Relaxed crystal structures

LaB3O6 (C2/c), relaxed in PBEsol:
{"group": "I2/a", "cell": {"a": 7.939, "b": 8.141, "c": 6.469, "beta": 93.94}, "sites": [["La", "4e", 0.25, 0.0518, 0], ["B", "4e", 0.25, 0.4706, 0], ["B", "8f", 0.5241, 0.3187, 0.1048], ["O", "8f", 0.3558, 0.3622, 0.1416], ["O", "8f", 0.1471, 0.5614, 0.1377], ["O", "8f", 0.5497, 0.1645, 0.044]]}

ScB3O6 (P63/m), relaxed in r2SCAN:
{"group": "P6_3/m", "cell": {"a": 7.195, "c": 5.76}, "sites": [["Sc", "2b", 0, 0, 0], ["B", "6h", 0.2602, 0.4488, 0.25], ["O", "6h", 0.1865, 0.2343, 0.25], ["O", "6h", 0.4065, 0.8837, 0.25]]}

TiB3O6 (P63/m), relaxed in r2SCAN:
{"group": "P6_3/m", "cell": {"a": 7.339, "c": 5.163}, "sites": [["Ti", "2b", 0, 0, 0], ["B", "6h", 0.199, 0.4521, 0.25], ["O", "6h", 0.069, 0.2401, 0.25], ["O", "6h", 0.1193, 0.5864, 0.25]]}

NbB3O6 (Pm), relaxed in r2SCAN:
{"group": "Pm", "cell": {"a": 7.209, "b": 5.42, "c": 7.291, "beta": 117}, "sites": [["Nb", "2c", 0, 0.2374, 0], ["B", "1a", 0.2114, 0, 0.4566], ["B", "1a", 0.2821, 0, 0.8087], ["B", "1a", 0.5623, 0, 0.719], ["B", "1b", 0.4431, 0.5, 0.2744], ["B", "1b", 0.7355, 0.5, 0.2021], ["B", "1b", 0.7917, 0.5, 0.5508], ["O", "1a", 0.0735, 0, 0.2539], ["O", "1a", 0.1416, 0, 0.6032], ["O", "1a", 0.2054, 0, 0.9488], ["O", "1a", 0.4208, 0, 0.514], ["O", "1a", 0.4919, 0, 0.8674], ["O", "1a", 0.7684, 0, 0.773], ["O", "1b", 0.2344, 0.5, 0.2062], ["O", "1b", 0.5243, 0.5, 0.1346], ["O", "1b", 0.5795, 0.5, 0.4829], ["O", "1b", 0.8167, 0.5, 0.0656], ["O", "1b", 0.8693, 0.5, 0.4097], ["O", "1b", 0.9255, 0.5, 0.7564]]}

AcB3O6 (C2/c), relaxed in r2SCAN:
{"group": "I2/a", "cell": {"a": 8.046, "b": 8.324, "c": 6.691, "beta": 93.49}, "sites": [["Ac", "4e", 0.25, 0.0502, 0], ["B", "4e", 0.25, 0.4728, 0], ["B", "8f", 0.5226, 0.3239, 0.098], ["O", "8f", 0.3569, 0.3681, 0.1356], ["O", "8f", 0.1461, 0.5614, 0.1325], ["O", "8f", 0.548, 0.1739, 0.0385]]}

TiB3O6 (P63cm), relaxed in r2SCAN:
{"group": "P6_3cm", "cell": {"a": 12.581, "c": 5.181}, "sites": [["Ti", "2a", 0, 0, 0], ["Ti", "4b", "1/3", "2/3", 0.224], ["B", "6c", 0.2288, 0, 0.1806], ["B", "12d", 0.1089, 0.4303, 0.0027], ["O", "6c", 0.1247, 0, 0.2524], ["O", "6c", 0.4157, 0, 0.9085], ["O", "12d", 0.109, 0.3356, 0.1376], ["O", "12d", 0.214, 0.5388, 0.9735]]}

TiB3O6 (Pnma), relaxed in r2SCAN:
{"group": "Pnma", "cell": {"a": 5.171, "b": 7.42, "c": 12.274}, "sites": [["Ti", "4c", 0.1519, 0.25, 0.2465], ["B", "4c", 0.3066, 0.25, 0.4814], ["B", "8d", 0.1254, 0.09, 0.632], ["O", "4c", 0.0385, 0.25, 0.6758], ["O", "4c", 0.395, 0.25, 0.3773], ["O", "8d", 0.0925, 0.5676, 0.6862], ["O", "8d", 0.2541, 0.09, 0.5337]]}

TiB3O6 (C2/c), relaxed in r2SCAN:
{"group": "C2/c", "cell": {"a": 11.398, "b": 5.514, "c": 5.631, "beta": 96.69}, "sites": [["Ti", "4c", 0.25, 0.25, 0], ["B", "4e", 0, 0.831, 0.25], ["B", "8f", 0.3846, 0.7245, 0.0826], ["O", "8f", 0.3948, 0.4744, 0.133], ["O", "8f", 0.307, 0.863, 0.195], ["O", "8f", 0.4509, 0.8134, 0.9231]]}

TiB3O6 (C2/m), relaxed in r2SCAN:
{"group": "C2/m", "cell": {"a": 12.861, "b": 7.441, "c": 5.182, "beta": 95.98}, "sites": [["Ti", "2a", 0, 0, 0], ["Ti", "2c", 0, 0, 0.5], ["B", "4i", 0.2271, 0, 0.2703], ["B", "8j", 0.386, 0.1603, 0.2394], ["O", "4i", 0.1221, 0, 0.2823], ["O", "4i", 0.4386, 0, 0.2282], ["O", "8j", 0.2802, 0.16, 0.2604], ["O", "8j", 0.4386, 0.3183, 0.2338]]}
